Relaxed structures from a DFT study of these cases:
- tetrakis(dimethylamido)hafnium adsorbed on a full inhibitor layer of butanethiol (bound by BuSH → C4H9S* + ½ H2; 5.4 per nm²) on bare Pt(111)
- the reaction Hf(NMe2)4 → C8H23HfN4* + H* (by C-H scission; Hf(NMe2)4 = tetrakis(dimethylamido)hafnium) at a full inhibitor layer of butanethiol (bound by BuSH → C4H9S* + ½ H2; 5.4 per nm²) on bare Pt(111)
- the reaction [C4H9S]* + Hf(NMe2)4 → NMe2* + [C4H9S]Hf(NMe2)3 (Hf(NMe2)4 = tetrakis(dimethylamido)hafnium) at a full inhibitor layer of butanethiol (bound by BuSH → C4H9S* + ½ H2; 5.4 per nm²) on bare Pt(111)
- the reaction Hf(NMe2)4 → Hf(NMe2)3* + NMe2* (Hf(NMe2)4 = tetrakis(dimethylamido)hafnium) at a full inhibitor layer of butanethiol (bound by BuSH → C4H9S* + ½ H2; 5.4 per nm²) on bare Pt(111)
- tetrakis(dimethylamido)hafnium adsorbed on a full inhibitor layer of butanethiol (bound by BuSH → C4H9S* + ½ H2; 5.4 per nm²), less one molecule per cell, on bare Pt(111)
- the reaction Hf(NMe2)4 → C8H23HfN4* + H* (by C-H scission; Hf(NMe2)4 = tetrakis(dimethylamido)hafnium) at a full inhibitor layer of butanethiol (bound by BuSH → C4H9S* + ½ H2; 5.4 per nm²), less one molecule per cell, on bare Pt(111)
- the reaction Hf(NMe2)4 → Hf(NMe2)3* + NMe2* (Hf(NMe2)4 = tetrakis(dimethylamido)hafnium) at a full inhibitor layer of butanethiol (bound by BuSH → C4H9S* + ½ H2; 5.4 per nm²), less one molecule per cell, on bare Pt(111)
- the reaction [C4H9S]* + Hf(NMe2)4 → NMe2* + [C4H9S]Hf(NMe2)3 (Hf(NMe2)4 = tetrakis(dimethylamido)hafnium) at a full inhibitor layer of butanethiol (bound by BuSH → C4H9S* + ½ H2; 5.4 per nm²), less one molecule per cell, on bare Pt(111)

They can include metastable forms and reference structures, such as a clean host or a free molecule. Learned potentials proposed many of the starting structures, and made any amorphous part.

A slab (C32H72Pt100S8), relaxed in r2SCAN+rVV10 with the first 50 atoms held:
212
Lattice="13.878 0 0 -6.939 12.0187 0 0 0 27.5" pbc="T T F"
Pt 0 1.602 6
Pt 2.776 1.602 6
Pt 5.551 1.602 6
Pt 8.327 1.602 6
Pt 11.102 1.602 6
Pt -1.388 4.006 6
Pt 1.388 4.006 6
Pt 4.163 4.006 6
Pt 6.939 4.006 6
Pt 9.715 4.006 6
Pt -2.776 6.41 6
Pt 0 6.41 6
Pt 2.776 6.41 6
Pt 5.551 6.41 6
Pt 8.327 6.41 6
Pt -4.163 8.814 6
Pt -1.388 8.814 6
Pt 1.388 8.814 6
Pt 4.163 8.814 6
Pt 6.939 8.814 6
Pt -5.551 11.217 6
Pt -2.776 11.217 6
Pt 0 11.217 6
Pt 2.776 11.217 6
Pt 5.551 11.217 6
Pt 1.388 0.801 8.266
Pt 4.163 0.801 8.266
Pt 6.939 0.801 8.266
Pt 9.715 0.801 8.266
Pt 12.49 0.801 8.266
Pt 0 3.205 8.266
Pt 2.776 3.205 8.266
Pt 5.551 3.205 8.266
Pt 8.327 3.205 8.266
Pt 11.102 3.205 8.266
Pt -1.388 5.609 8.266
Pt 1.388 5.609 8.266
Pt 4.163 5.609 8.266
Pt 6.939 5.609 8.266
Pt 9.715 5.609 8.266
Pt -2.776 8.012 8.266
Pt 0 8.012 8.266
Pt 2.776 8.012 8.266
Pt 5.551 8.012 8.266
Pt 8.327 8.012 8.266
Pt -4.163 10.416 8.266
Pt -1.388 10.416 8.266
Pt 1.388 10.416 8.266
Pt 4.163 10.416 8.266
Pt 6.939 10.416 8.266
Pt 8.346 0.005 10.491
Pt -1.353 2.368 10.472
Pt 4.152 2.376 10.472
Pt 7.006 2.424 10.548
Pt -2.759 4.806 10.502
Pt 0.045 4.785 10.477
Pt 2.777 4.794 10.511
Pt 5.58 4.794 10.499
Pt 8.344 4.817 10.537
Pt -4.155 7.203 10.513
Pt 1.427 7.202 10.482
Pt 6.924 7.213 10.53
Pt -0.011 9.561 10.497
Pt 2.809 9.622 10.533
Pt 8.335 9.577 10.504
Pt -4.15 12.005 10.509
Pt -1.384 11.973 10.473
Pt 4.169 11.971 10.522
Pt 6.942 12.003 10.513
Pt 9.721 2.446 10.573
Pt -1.429 7.218 10.587
Pt 4.18 7.173 10.625
Pt -2.786 9.613 10.627
Pt 1.412 2.376 10.692
Pt 5.593 9.616 10.652
Pt 5.602 1.566 12.657
Pt 11.122 1.56 12.701
Pt -1.299 3.945 12.675
Pt 4.166 3.927 12.682
Pt 8.373 6.263 12.738
Pt 0.051 6.389 12.714
Pt -0.017 11.143 12.711
Pt -5.532 11.156 12.695
Pt -4.042 8.792 12.828
Pt 1.414 8.766 12.765
Pt 0.062 1.572 12.909
Pt 8.349 1.571 12.912
Pt 1.428 3.912 12.943
Pt 6.962 3.904 12.887
Pt 9.815 3.897 12.938
Pt -2.631 6.35 12.899
Pt 2.824 6.405 12.932
Pt 5.531 6.4 12.909
Pt 4.119 8.785 12.868
Pt 6.855 8.837 12.914
Pt 2.761 11.132 12.892
Pt -2.733 11.166 12.896
Pt 2.798 1.551 12.957
Pt -1.299 8.762 12.999
Pt 5.527 11.151 12.969
S 8.387 8.063 14.383
S 8.539 0.079 14.624
S 5.941 4.937 14.618
S 12.878 0.606 14.667
S 10.481 5.16 14.729
S 1.715 5.384 14.663
S 3.547 0.345 14.751
H 5.659 1.545 14.963
H -1.65 3.5 15.061
S -1.265 9.22 15.218
H 3.625 4.102 15.421
H -6 11.356 15.367
H 0.778 7.979 15.545
H 8.052 5.58 15.637
H 10.589 0.85 15.669
C 4.859 1.264 15.663
C -2.035 4.336 15.657
H 2.516 9.698 15.745
H -1.23 5.067 15.762
H 4.132 10.327 15.787
C 0.258 0.022 15.874
C 2.891 4.733 15.918
H -0.643 6.992 15.862
H -4.589 9.723 15.867
C 9.608 0.558 16.044
H 4.361 2.185 15.981
C 7.063 5.323 16.012
C -0.207 7.981 16.02
H 0.823 0.923 16.135
C 8.755 8.788 16.057
H 3.404 5.622 16.3
H 7.592 3.285 16.38
H -3.355 7.627 16.381
C 3.266 10.114 16.426
H 9.113 1.43 16.481
H 6.621 6.194 16.511
H 7.778 8.992 16.504
H -0.993 11.625 16.488
H 1.818 3.025 16.657
C 5.41 0.491 16.848
H 10.454 3.212 16.847
H 6.181 10.418 16.85
C 7.099 4.104 16.92
C -4.3 7.828 16.897
C 11.329 3.854 17.003
C 2.142 4.009 17.02
H 9.051 6.876 16.996
H 3.976 8.153 17.001
C 2.741 11.415 17.031
H -1.09 2.286 17.12
H 6.076 3.766 17.127
C 6.526 11.429 17.09
H 6.155 1.141 17.33
H 1.232 4.563 17.268
H 5.625 12 17.347
H -3.251 11.366 17.41
C -0.098 8.295 17.505
C 3.634 9.077 17.475
H 1.75 11.246 17.472
H 10.993 4.709 17.601
H 0.498 9.204 17.644
C -1.479 3.08 17.768
C 4.356 0.083 17.869
H 1.489 6.886 17.855
H -1.093 8.516 17.909
H 3.395 11.726 17.856
H -0.634 3.744 17.975
H 8.832 4.721 18.028
H -5.483 10.913 18.035
H 3.727 0.947 18.117
H 3.893 3.285 18.055
H 2.78 8.833 18.111
H 4.433 9.439 18.129
C 7.816 4.375 18.237
H -0.116 6.251 18.157
H -3.378 9.275 18.191
C 2.989 3.863 18.282
C 0.515 7.14 18.289
C -4.015 8.391 18.286
C -6.423 11.407 18.3
H 0.78 0.421 18.551
H 8.382 2.317 18.629
H 3.333 4.857 18.591
H -2.448 6.953 18.724
H -4.949 8.728 18.749
H 7.311 5.196 18.761
H 11.064 1.785 18.883
H -1.346 10.659 18.908
H 1.876 2.211 19.137
C 11.881 2.487 19.07
C 7.866 3.142 19.129
C -1.97 11.527 19.138
C -3.349 7.36 19.19
H 6.605 9.676 19.295
H 6.857 2.797 19.374
C 2.225 3.206 19.423
H 9.854 6.523 19.387
C 6.827 10.726 19.507
H 5.604 0.246 19.635
H 12.668 1.949 19.604
H 11.499 3.267 19.734
H 1.345 3.797 19.692
C 0.666 7.447 19.772
H -2.737 11.21 19.849
H 5.886 11.21 19.782
H 1.315 8.312 19.93
H 8.389 3.341 20.066
H -0.303 7.678 20.221
H -3.062 7.793 20.15
H 2.845 3.099 20.315
H 1.095 6.604 20.317
H 7.488 10.758 20.375

A slab (C40H96HfN4Pt100S8), relaxed in r2SCAN+rVV10 with the first 50 atoms held:
249
Lattice="13.878 0 0 -6.939 12.0187 0 0 0 32.5" pbc="T T F"
Pt 0 1.602 6
Pt 2.776 1.602 6
Pt 5.551 1.602 6
Pt 8.327 1.602 6
Pt 11.102 1.602 6
Pt -1.388 4.006 6
Pt 1.388 4.006 6
Pt 4.163 4.006 6
Pt 6.939 4.006 6
Pt 9.715 4.006 6
Pt -2.776 6.41 6
Pt 0 6.41 6
Pt 2.776 6.41 6
Pt 5.551 6.41 6
Pt 8.327 6.41 6
Pt -4.163 8.814 6
Pt -1.388 8.814 6
Pt 1.388 8.814 6
Pt 4.163 8.814 6
Pt 6.939 8.814 6
Pt -5.551 11.217 6
Pt -2.776 11.217 6
Pt 0 11.217 6
Pt 2.776 11.217 6
Pt 5.551 11.217 6
Pt 1.388 0.801 8.266
Pt 4.163 0.801 8.266
Pt 6.939 0.801 8.266
Pt 9.715 0.801 8.266
Pt 12.49 0.801 8.266
Pt 0 3.205 8.266
Pt 2.776 3.205 8.266
Pt 5.551 3.205 8.266
Pt 8.327 3.205 8.266
Pt 11.102 3.205 8.266
Pt -1.388 5.609 8.266
Pt 1.388 5.609 8.266
Pt 4.163 5.609 8.266
Pt 6.939 5.609 8.266
Pt 9.715 5.609 8.266
Pt -2.776 8.012 8.266
Pt 0 8.012 8.266
Pt 2.776 8.012 8.266
Pt 5.551 8.012 8.266
Pt 8.327 8.012 8.266
Pt -4.163 10.416 8.266
Pt -1.388 10.416 8.266
Pt 1.388 10.416 8.266
Pt 4.163 10.416 8.266
Pt 6.939 10.416 8.266
Pt 8.348 0.004 10.497
Pt 4.141 2.383 10.466
Pt 12.496 2.386 10.468
Pt -2.767 4.822 10.499
Pt 0.029 4.819 10.507
Pt 2.753 4.807 10.494
Pt 5.562 4.798 10.498
Pt 8.333 4.79 10.493
Pt -4.132 7.215 10.496
Pt 1.392 7.225 10.521
Pt 6.885 7.227 10.505
Pt -0.004 9.565 10.536
Pt 8.332 9.571 10.506
Pt -4.16 11.997 10.49
Pt -1.387 11.977 10.466
Pt 4.168 11.98 10.548
Pt 6.921 11.991 10.492
Pt 1.387 2.364 10.633
Pt 7.005 2.426 10.563
Pt 9.733 2.421 10.592
Pt 4.161 7.206 10.586
Pt -2.778 9.596 10.633
Pt 2.782 9.634 10.574
Pt -1.387 7.217 10.68
Pt 5.583 9.621 10.66
Pt 8.291 6.371 12.629
Pt 5.565 1.59 12.65
Pt 4.135 3.944 12.683
Pt -1.372 3.971 12.679
Pt -5.569 11.175 12.691
Pt -0.023 11.181 12.704
Pt -0.028 1.545 12.813
Pt 11.077 1.618 12.783
Pt 2.848 6.449 12.801
Pt -2.784 11.167 12.848
Pt 2.788 1.537 12.916
Pt 8.276 1.572 12.912
Pt 1.394 3.799 12.874
Pt 6.913 3.946 12.919
Pt 9.695 3.945 12.881
Pt -2.749 6.393 12.9
Pt 5.528 6.402 12.903
Pt -0.087 6.479 12.876
Pt -4.124 8.795 12.875
Pt 1.393 8.815 12.91
Pt 4.152 8.803 12.884
Pt 2.788 11.174 12.921
Pt 6.912 8.791 12.976
Pt 5.567 11.103 12.984
Pt -1.384 8.856 13.089
S 1.425 5.532 14.278
H 1.425 8.714 14.471
S 12.671 0.728 14.624
S 8.623 0.167 14.689
S 3.546 0.34 14.71
S 5.854 4.997 14.69
S 10.179 5.299 14.66
S 8.411 8.401 14.664
H 5.462 1.809 15.045
H 11.588 3.441 15.315
S -1.392 9.399 15.295
H 5.754 0.121 15.516
H 1.086 0.727 15.501
H 10.127 1.865 15.501
H 2.833 9.823 15.474
C 5.042 0.948 15.58
H -5.796 10.629 15.572
C -2.499 4.425 15.743
H -1.565 4.992 15.744
H 7.95 5.703 15.679
H -1.372 7.034 15.714
H 0.2 2.216 15.803
H -4.165 9.976 15.841
C 0.14 1.124 15.868
H 3.131 5.466 15.926
C -5.235 9.75 15.89
C 9.611 1.034 15.981
C 2.094 5.816 15.962
C 6.906 5.765 15.986
H 6.631 6.822 16.012
H 2.083 6.904 16.044
H 4.374 7.639 16.008
H 10.359 0.32 16.34
C -1.121 7.911 16.311
H 4.958 9.27 16.308
C 2.401 9.475 16.412
H 4.436 3.371 16.566
H -0.058 7.839 16.581
H 1.373 9.749 16.636
H 7.912 2.146 16.664
H 2.94 2.487 16.736
H 0.213 5.24 16.823
C 4.458 8.416 16.778
C 4.717 1.301 17.014
H 9.721 3.969 17.022
C 8.695 1.508 17.095
H 1.51 4.085 17.084
C 10.749 4.336 17.122
C 1.28 5.152 17.051
C 3.942 2.599 17.166
H -3.044 7.862 17.236
C -0.182 0.675 17.279
H 6.953 4.034 17.26
C 6.682 5.095 17.33
N 3.117 8.787 17.267
C 8.262 9.249 17.275
H 8.538 8.193 17.363
H 7.173 9.288 17.411
H 6.863 11.607 17.365
H 0.34 11.922 17.41
H 4.185 0.47 17.499
H 12.655 0.904 17.514
H 5.667 1.405 17.543
H 10.664 5.339 17.55
C -2.005 8.035 17.544
H 11.476 2.404 17.647
H 5.62 5.123 17.604
H 5.071 8.036 17.602
H 9.286 2.152 17.753
H -1.965 9.072 17.9
C 8.059 0.433 17.968
H 1.775 1.136 18.029
C 11.543 3.421 18.043
H -1.274 3.686 17.981
H 8.528 5.927 18.043
H 0.652 2.466 18.092
H 4.611 10.723 18.139
H 1.877 11.704 18.232
C 0.738 1.39 18.268
H -1.533 6.09 18.338
H -3.844 9.878 18.296
H -5.088 11.096 18.255
C 1.531 5.799 18.41
C 7.513 5.767 18.421
H 1.118 6.817 18.363
C -4.923 10.026 18.389
C 3.875 3.026 18.623
H 2.618 5.891 18.569
H 7.105 6.765 18.617
C -1.64 7.115 18.701
H 3.356 3.975 18.751
H 11.014 0.184 18.94
H 6.923 1.955 19.02
H 4.883 3.149 19.03
H -0.661 7.396 19.098
H 0.445 10.092 19.141
C 4.447 11.18 19.116
C 7.499 1.055 19.244
H 3.366 2.277 19.239
H -0.138 4.756 19.31
Hf 2.845 8.585 19.448
C 11.081 3.449 19.492
H 8.053 3.993 19.527
H -3.644 6.807 19.471
H 10.05 3.101 19.584
C 0.883 5.041 19.564
H 5.421 11.275 19.613
C 0.464 1.11 19.738
C 7.577 4.958 19.707
H 6.844 0.379 19.794
H 1.433 4.125 19.788
C -2.671 7.168 19.819
C -5.396 9.595 19.769
H 8.31 1.358 19.912
H 11.116 4.462 19.898
H 8.6 8.518 19.908
H 7.422 9.824 19.898
N 3.511 10.421 19.915
H 0.605 0.056 19.981
H -0.559 1.381 20.007
H 11.701 2.812 20.127
H 6.579 4.758 20.104
H -0.838 9.311 20.061
C 0.196 9.672 20.123
H -2.817 8.194 20.169
H 1.138 1.686 20.378
H 8.148 5.473 20.485
H 0.829 5.642 20.472
N 4.17 7.443 20.474
N 1.121 8.618 20.497
H 4.635 5.378 20.6
H 6.279 7.313 20.637
H 5.619 8.957 20.611
H -4.847 10.1 20.568
H 2.92 5.76 20.744
H -2.377 6.563 20.68
H 0.221 10.496 20.851
H 9.81 0.079 21.028
C 3.92 6.111 20.994
C 5.442 7.943 20.966
C 3.264 11.083 21.182
H -0.21 7.522 21.72
C 0.768 8.022 21.766
H 2.545 10.523 21.781
H 4.193 11.181 21.764
H 4.008 6.1 22.09
H 1.514 7.286 22.071
H 5.46 7.962 22.066
H 0.704 8.783 22.559

A slab (C40H96HfN4Pt100S8), relaxed in r2SCAN+rVV10 with the first 50 atoms held:
249
Lattice="13.878 0 0 -6.939 12.0187 0 0 0 32.5" pbc="T T F"
Pt 0 1.602 6
Pt 2.776 1.602 6
Pt 5.551 1.602 6
Pt 8.327 1.602 6
Pt 11.102 1.602 6
Pt -1.388 4.006 6
Pt 1.388 4.006 6
Pt 4.163 4.006 6
Pt 6.939 4.006 6
Pt 9.715 4.006 6
Pt -2.776 6.41 6
Pt 0 6.41 6
Pt 2.776 6.41 6
Pt 5.551 6.41 6
Pt 8.327 6.41 6
Pt -4.163 8.814 6
Pt -1.388 8.814 6
Pt 1.388 8.814 6
Pt 4.163 8.814 6
Pt 6.939 8.814 6
Pt -5.551 11.217 6
Pt -2.776 11.217 6
Pt 0 11.217 6
Pt 2.776 11.217 6
Pt 5.551 11.217 6
Pt 1.388 0.801 8.266
Pt 4.163 0.801 8.266
Pt 6.939 0.801 8.266
Pt 9.715 0.801 8.266
Pt 12.49 0.801 8.266
Pt 0 3.205 8.266
Pt 2.776 3.205 8.266
Pt 5.551 3.205 8.266
Pt 8.327 3.205 8.266
Pt 11.102 3.205 8.266
Pt -1.388 5.609 8.266
Pt 1.388 5.609 8.266
Pt 4.163 5.609 8.266
Pt 6.939 5.609 8.266
Pt 9.715 5.609 8.266
Pt -2.776 8.012 8.266
Pt 0 8.012 8.266
Pt 2.776 8.012 8.266
Pt 5.551 8.012 8.266
Pt 8.327 8.012 8.266
Pt -4.163 10.416 8.266
Pt -1.388 10.416 8.266
Pt 1.388 10.416 8.266
Pt 4.163 10.416 8.266
Pt 6.939 10.416 8.266
Pt 4.143 2.387 10.469
Pt 7.007 2.41 10.542
Pt 12.503 2.378 10.477
Pt -2.768 4.815 10.504
Pt 0.04 4.794 10.468
Pt 2.779 4.83 10.509
Pt 5.568 4.806 10.494
Pt 8.345 4.773 10.491
Pt -4.15 7.224 10.499
Pt 1.448 7.241 10.515
Pt 6.893 7.212 10.504
Pt 0.02 9.575 10.49
Pt 8.32 9.577 10.506
Pt -4.162 12.007 10.503
Pt -1.401 11.984 10.46
Pt 1.435 12.016 10.487
Pt 6.919 11.988 10.488
Pt 1.413 2.4 10.641
Pt 9.756 2.418 10.627
Pt -1.421 7.222 10.551
Pt 4.175 11.981 10.553
Pt 4.174 7.195 10.707
Pt -2.782 9.609 10.673
Pt 2.809 9.609 10.668
Pt 5.558 9.581 10.669
Pt 8.321 6.361 12.621
Pt 5.558 1.59 12.664
Pt 4.16 3.94 12.684
Pt -1.326 4.01 12.693
Pt 0.038 6.393 12.672
Pt -5.557 11.184 12.689
Pt -0.021 11.228 12.654
Pt 0.032 1.588 12.779
Pt 11.08 1.685 12.83
Pt 2.771 1.58 12.938
Pt 8.295 1.582 12.895
Pt 1.405 3.924 12.927
Pt 6.952 3.926 12.857
Pt 9.738 4.007 12.92
Pt -2.659 6.43 12.863
Pt 6.933 8.745 12.935
Pt -4.102 8.828 12.918
Pt -1.37 8.849 12.935
Pt 1.432 8.796 12.93
Pt 5.591 11.062 12.912
Pt -2.771 11.197 12.92
Pt 2.801 11.176 12.93
Pt 2.819 6.386 12.96
Pt 5.536 6.364 12.97
Pt 4.165 8.761 13.121
S 12.528 0.773 14.438
S 8.641 0.213 14.684
S 6.032 4.899 14.687
S 1.729 5.339 14.692
S 10.299 5.382 14.664
S 8.389 8.373 14.653
H 4.18 8.765 14.662
S 0.036 9.127 14.708
S 3.427 0.34 14.75
H 5.717 1.01 15.21
H 3.576 3.955 15.417
H -0.459 6.868 15.435
H -5.788 10.654 15.453
H 10.002 2.029 15.566
H 11.534 3.526 15.607
H -1.366 4.997 15.612
H 0.685 0.872 15.741
C 4.77 1.111 15.749
H -0.171 2.422 15.72
H 7.803 6.228 15.696
H 4.533 2.177 15.815
C -2.364 4.598 15.814
C -0.294 1.345 15.868
C 2.951 4.7 15.909
C -0.213 7.799 15.942
C 8.258 9.686 15.929
C 9.475 1.186 16.012
H 7.979 4.497 15.98
C 7.264 5.323 15.972
H 3.584 5.559 16.151
H 0.752 7.672 16.445
H 6.188 9.553 16.413
H -4.635 9.698 16.407
H 10.204 0.511 16.468
H -2.275 7.945 16.538
H 7.861 2.471 16.636
H 3.616 10.324 16.632
H 1.146 10.494 16.69
H 1.777 3.202 16.902
C -1.293 8.258 16.914
H 3.098 8.669 16.926
C 7.14 9.296 16.89
H -1.322 9.355 16.941
C 8.41 1.602 17.017
H 7.133 8.207 17.016
C 4.828 0.476 17.132
H 7.671 0.798 17.097
C 2.256 4.157 17.144
H -1.709 11.477 17.051
C 12.919 1.001 17.18
H 11.939 1.486 17.229
C 11.029 4.905 17.225
H 5.843 6.305 17.246
H 5.781 11.943 17.223
H 9.997 4.553 17.325
C 6.551 5.466 17.303
H 1.446 4.839 17.442
H -2.894 5.989 17.366
C 3.419 9.591 17.422
H -4.09 11.698 17.442
H 5.947 4.573 17.502
H 5.551 1.053 17.725
H 2.974 1.398 17.692
C 1.274 10.494 17.772
C 3.492 0.452 17.872
H 4.005 3.271 18.049
H 4.345 9.401 17.965
H 7.402 11.024 18.139
H 11.871 3.183 18.155
H -0.944 4.564 18.168
H 8.217 6.496 18.195
H 0.863 0.956 18.316
H 0.065 2.505 18.317
C 3.222 3.991 18.316
C -1.99 4.263 18.304
H -0.936 6.664 18.323
C -1.05 7.752 18.33
C 7.26 9.951 18.266
N 2.383 10.074 18.343
C -0.121 1.431 18.374
C 8.965 1.884 18.409
H 9.617 2.76 18.377
H 0.463 10.862 18.394
H 3.745 4.94 18.474
C 7.521 5.692 18.457
H 8.138 4.798 18.592
H -4.52 9.535 18.608
H 9.603 1.043 18.714
H -0.086 8.149 18.677
H 6.315 9.829 18.812
H 2.093 6.509 18.998
H -3.11 7.698 18.993
H 7.146 2.843 19.111
C 8.4 9.408 19.113
H -2.315 9.242 19.248
H 3.478 7.56 19.301
C -2.163 8.16 19.28
H 8.273 8.344 19.321
C 3.653 0.227 19.367
C 7.863 2.085 19.441
H 2.112 2.555 19.508
H 7.307 1.156 19.598
C 2.535 3.555 19.604
H 6.208 6.94 19.634
H -2.796 11.291 19.568
H 12.902 0.006 19.74
C 13.088 1.081 19.691
C -2.446 4.577 19.723
H 4.263 1.017 19.817
H 12.122 1.584 19.787
C 6.794 6.024 19.752
C 2.684 6.982 19.795
H 2.69 0.212 19.883
H 1.714 4.233 19.858
H 10.402 4.248 19.885
H -2.413 5.648 19.926
H 6.1 5.223 20.027
H -5.41 9.93 20.071
H -1.955 7.882 20.316
H -0.297 9.819 20.296
H 8.263 2.402 20.408
H 3.232 3.541 20.446
H 3.18 6.188 20.37
H -1.816 4.075 20.462
Hf 2.424 9.743 20.496
H -0.178 1.362 20.552
H 7.483 6.174 20.587
H 0.176 6.562 20.619
N 1.863 7.828 20.64
H -0.762 11.486 20.665
C -0.273 10.592 21.074
C 0.832 7.089 21.327
H 4.809 7.824 21.369
H 6.165 8.963 21.377
N 4.247 9.848 21.357
N 1.091 10.867 21.498
H 4.026 11.941 21.56
H 5.675 11.36 21.746
C 5.148 8.786 21.754
H 0.217 7.76 21.929
H -0.891 10.222 21.904
H 1.266 6.332 21.996
C 4.628 11.116 21.957
H 7.619 0.77 22.261
C 1.129 11.836 22.571
H 5.211 8.706 22.849
H 9.093 0.011 22.885
H 4.506 11.099 23.05
H 0.569 11.479 23.446

A slab (C32H72Pt100S8), relaxed in r2SCAN+rVV10 with the first 50 atoms held:
212
Lattice="13.878 0 0 -6.939 12.0187 0 0 0 27.5" pbc="T T F"
Pt 0 1.602 6
Pt 2.776 1.602 6
Pt 5.551 1.602 6
Pt 8.327 1.602 6
Pt 11.102 1.602 6
Pt -1.388 4.006 6
Pt 1.388 4.006 6
Pt 4.163 4.006 6
Pt 6.939 4.006 6
Pt 9.715 4.006 6
Pt -2.776 6.41 6
Pt 0 6.41 6
Pt 2.776 6.41 6
Pt 5.551 6.41 6
Pt 8.327 6.41 6
Pt -4.163 8.814 6
Pt -1.388 8.814 6
Pt 1.388 8.814 6
Pt 4.163 8.814 6
Pt 6.939 8.814 6
Pt -5.551 11.217 6
Pt -2.776 11.217 6
Pt 0 11.217 6
Pt 2.776 11.217 6
Pt 5.551 11.217 6
Pt 1.388 0.801 8.266
Pt 4.163 0.801 8.266
Pt 6.939 0.801 8.266
Pt 9.715 0.801 8.266
Pt 12.49 0.801 8.266
Pt 0 3.205 8.266
Pt 2.776 3.205 8.266
Pt 5.551 3.205 8.266
Pt 8.327 3.205 8.266
Pt 11.102 3.205 8.266
Pt -1.388 5.609 8.266
Pt 1.388 5.609 8.266
Pt 4.163 5.609 8.266
Pt 6.939 5.609 8.266
Pt 9.715 5.609 8.266
Pt -2.776 8.012 8.266
Pt 0 8.012 8.266
Pt 2.776 8.012 8.266
Pt 5.551 8.012 8.266
Pt 8.327 8.012 8.266
Pt -4.163 10.416 8.266
Pt -1.388 10.416 8.266
Pt 1.388 10.416 8.266
Pt 4.163 10.416 8.266
Pt 6.939 10.416 8.266
Pt 8.364 0.011 10.486
Pt 4.14 2.387 10.47
Pt 7.015 2.412 10.549
Pt 12.503 2.379 10.483
Pt -2.77 4.814 10.504
Pt 0.033 4.798 10.472
Pt 2.77 4.814 10.509
Pt 5.575 4.793 10.497
Pt 8.347 4.773 10.494
Pt -4.154 7.224 10.499
Pt 1.437 7.237 10.512
Pt 6.892 7.215 10.501
Pt 0 9.574 10.49
Pt 8.33 9.582 10.51
Pt -4.161 12.007 10.504
Pt -1.407 11.987 10.456
Pt 6.928 12.002 10.493
Pt 1.404 2.399 10.646
Pt 9.763 2.416 10.642
Pt -1.426 7.22 10.556
Pt 2.787 9.62 10.61
Pt 5.572 9.601 10.632
Pt 4.176 11.989 10.551
Pt 4.172 7.17 10.659
Pt -2.783 9.604 10.684
Pt 8.309 6.365 12.622
Pt -0.035 11.228 12.642
Pt 5.557 1.592 12.659
Pt 4.156 3.948 12.689
Pt -1.332 4.01 12.697
Pt 0.022 6.402 12.688
Pt -5.564 11.188 12.692
Pt 0.037 1.596 12.802
Pt 2.774 1.583 12.936
Pt 8.293 1.58 12.915
Pt 11.082 1.679 12.853
Pt 1.405 3.929 12.923
Pt 6.948 3.925 12.868
Pt 9.737 4.001 12.925
Pt -2.676 6.431 12.863
Pt -4.119 8.822 12.928
Pt 1.425 8.799 12.906
Pt 4.156 8.766 12.912
Pt 6.91 8.752 12.933
Pt 5.58 11.071 12.919
Pt -2.782 11.19 12.927
Pt 2.805 11.168 12.904
Pt 2.817 6.404 12.95
Pt 5.529 6.376 12.973
Pt -1.384 8.841 12.962
S 12.553 0.787 14.463
S 8.636 0.155 14.654
S 6 4.895 14.683
S 1.7 5.366 14.663
S 10.274 5.386 14.656
S 8.359 8.408 14.66
S 0.046 9.164 14.699
S 3.446 0.361 14.752
H 5.759 0.917 15.202
H -5.883 10.692 15.405
H -1.362 4.894 15.485
H 9.989 1.919 15.633
H 3.423 3.914 15.562
C 4.819 1.112 15.725
H 4.652 2.192 15.73
H 7.842 6.14 15.665
H -0.568 7.02 15.685
H 0.68 0.926 15.804
H -0.227 2.446 15.799
H 11.386 3.558 15.756
C -2.374 4.643 15.814
C -0.313 1.365 15.937
C 2.886 4.78 15.949
C -5.586 9.763 15.896
C 9.491 1.032 16.025
H 7.878 4.413 16.044
C 7.232 5.294 15.98
C -0.027 7.901 16.028
H 3.599 5.598 16.072
H 1.012 7.618 16.217
H -4.552 9.869 16.235
H 10.238 0.335 16.413
H 7.674 2.011 16.601
H 6.323 9.61 16.726
C 7.345 9.344 17.015
C 4.827 0.542 17.136
C 8.425 1.356 17.06
H 1.578 3.554 17.134
H 7.357 8.253 17.105
H -1.739 8.634 17.109
H -1.842 11.498 17.1
C 2.138 4.489 17.239
C -2.71 5.175 17.2
H -2.526 6.255 17.238
H 5.88 6.452 17.182
C -0.652 8.568 17.245
H 7.9 0.433 17.331
C 12.916 0.989 17.252
H 11.914 1.427 17.304
C 6.522 5.569 17.293
H -0.289 9.601 17.313
H 5.841 11.921 17.304
H 10.092 5.052 17.371
H 1.396 5.277 17.419
H 2.776 0.015 17.516
H 5.857 4.734 17.545
H 5.632 1.047 17.683
H 3.115 1.717 17.7
C 3.52 0.719 17.902
H 9.443 2.968 18.058
H 8.255 6.539 18.107
H 11.78 3.387 18.197
H -0.874 4.637 18.189
C 8.975 2.013 18.32
H 3.853 3.668 18.26
C -1.949 4.464 18.309
H -4.016 9.616 18.324
H -6.096 11.03 18.291
H 0.858 1.044 18.403
C -0.147 1.473 18.447
H -0.011 2.554 18.368
C 3.072 4.414 18.445
C 7.519 5.793 18.425
C 7.706 9.943 18.375
H 3.591 5.374 18.548
H -0.631 6.807 18.494
C -0.318 7.854 18.55
H 8.084 4.871 18.592
H 9.77 1.387 18.741
H 0.772 7.839 18.673
H 7.072 2.836 18.96
C -4.877 9.392 18.96
H 8.951 8.307 19.076
H 6.884 9.748 19.072
C 3.702 0.528 19.401
C 7.888 2.232 19.365
H 6.315 7.175 19.579
H -2.781 11.578 19.618
H 7.46 1.279 19.688
H 1.878 3.092 19.68
C 2.336 4.081 19.735
C -2.403 4.89 19.699
C 6.852 6.233 19.719
H -2.052 8.544 19.657
C 13.073 1.137 19.777
H 4.356 1.302 19.813
H -2.298 5.968 19.841
C -0.962 8.532 19.751
H -0.628 9.571 19.831
H 12.934 0.059 19.886
H 2.751 0.574 19.938
H 12.088 1.607 19.855
H 10.42 4.643 19.85
H 1.54 4.806 19.928
H -4.672 9.821 19.943
H 6.128 5.488 20.059
H 8.271 2.743 20.251
H -1.826 4.39 20.48
H 7.581 6.381 20.519
H -0.204 1.484 20.62
H 3.01 4.088 20.595
H -0.71 8.026 20.684
